Relaxed crystal structures

LuAgS2 (R3m), relaxed in r2SCAN:
{"group": "R3m", "cell": {"a": 3.88, "c": 20.771}, "sites": [["Lu", "3a", 0, 0, 0], ["Ag", "3a", 0, 0, 0.1494], ["S", "3a", 0, 0, 0.2669], ["S", "3a", 0, 0, 0.7429]]}

LuAgSe2 (R3m), relaxed in r2SCAN+rVV10:
{"group": "R3m", "cell": {"a": 4.029, "c": 21.443}, "sites": [["Lu", "3a", 0, 0, 0], ["Ag", "3a", 0, 0, 0.1465], ["Se", "3a", 0, 0, 0.2652], ["Se", "3a", 0, 0, 0.7444]]}

LuAgSeS (I41md), relaxed in r2SCAN:
{"group": "I4_1md", "cell": {"a": 5.458, "c": 11.984}, "sites": [["Lu", "4a", 0, 0, 0], ["Ag", "4a", 0, 0, 0.5509], ["Se", "4a", 0, 0, 0.2338], ["S", "4a", 0, 0, 0.7762]]}

LuYAg2S4 (Imm2), relaxed in r2SCAN+rVV10:
{"group": "Imm2", "cell": {"a": 5.369, "b": 5.364, "c": 11.753}, "sites": [["Y", "2a", 0, 0, 0], ["Ag", "2a", 0, 0, 0.5315], ["S", "2a", 0, 0, 0.2315], ["S", "2a", 0, 0, 0.7652], ["Lu", "2b", 0, 0.5, 0.2497], ["Ag", "2b", 0, 0.5, 0.7862], ["S", "2b", 0, 0.5, 0.4744], ["S", "2b", 0, 0.5, 0.0212]]}

Ag2HgSeBr2 (Cmc21), relaxed in r2SCAN+rVV10:
{"group": "Cmc2_1", "cell": {"a": 15.159, "b": 6.432, "c": 6.533}, "sites": [["Ag", "8b", 0.1646, 0.1158, 0], ["Hg", "4a", 0, 0.4864, 0.3744], ["Se", "4a", 0, 0.2051, 0.1105], ["Br", "8b", 0.1693, 0.2924, 0.6127]]}
